Relaxed crystal structures

HfWN3 (Pnma), relaxed in r2SCAN:
{"group": "Pnma", "cell": {"a": 8.218, "b": 3.028, "c": 8.077}, "sites": [["W", "4c", 0.9782, 0.25, 0.3137], ["Hf", "4c", 0.3047, 0.25, 0.5012], ["N", "4c", 0.0401, 0.25, 0.8629], ["N", "4c", 0.389, 0.25, 0.9478], ["N", "4c", 0.2299, 0.25, 0.2037]]}

FeRe2N3 (P4/mmm), relaxed in r2SCAN:
{"group": "P4/mmm", "cell": {"a": 4.041, "c": 3.899}, "sites": [["Fe", "1c", 0.5, 0.5, 0], ["Re", "2e", 0, 0.5, 0.5], ["N", "2f", 0, 0.5, 0], ["N", "1b", 0, 0, 0.5]]}

FeRe2N3 (P4/mmm), no spin, relaxed in r2SCAN:
{"group": "P4/mmm", "cell": {"a": 3.997, "c": 3.883}, "sites": [["Fe", "1c", 0.5, 0.5, 0], ["Re", "2e", 0, 0.5, 0.5], ["N", "2f", 0, 0.5, 0], ["N", "1b", 0, 0, 0.5]]}

TaNb3N6 (Pmc21), relaxed in r2SCAN:
{"group": "Pmc2_1", "cell": {"a": 2.982, "b": 8.142, "c": 8.223}, "sites": [["Nb", "2a", 0, 0.0649, 0.9784], ["Nb", "2b", 0.5, 0.4376, 0.0213], ["Ta", "2a", 0, 0.2529, 0.3076], ["Nb", "2b", 0.5, 0.2432, 0.6947], ["N", "2a", 0, 0.625, 0.0464], ["N", "2b", 0.5, 0.8758, 0.9532], ["N", "2a", 0, 0.7014, 0.3784], ["N", "2b", 0.5, 0.797, 0.6224], ["N", "2a", 0, 0.9529, 0.2215], ["N", "2b", 0.5, 0.5527, 0.7805]]}

Nb2N3 (P21/c), no spin, relaxed in r2SCAN:
{"group": "P2_1/c", "cell": {"a": 5.976, "b": 8.136, "c": 10.166, "beta": 125.96}, "sites": [["Nb", "4e", 0.1408, 0.1858, 0.0204], ["Nb", "4e", 0.1789, 0.0097, 0.3035], ["Nb", "4e", 0.3172, 0.0007, 0.6916], ["Nb", "4e", 0.3468, 0.6867, 0.478], ["N", "4e", 0.0797, 0.6249, 0.9531], ["N", "4e", 0.0966, 0.6987, 0.2194], ["N", "4e", 0.2488, 0.5477, 0.6223], ["N", "4e", 0.2561, 0.0484, 0.8794], ["N", "4e", 0.4036, 0.2025, 0.2764], ["N", "4e", 0.4224, 0.1276, 0.5458]]}
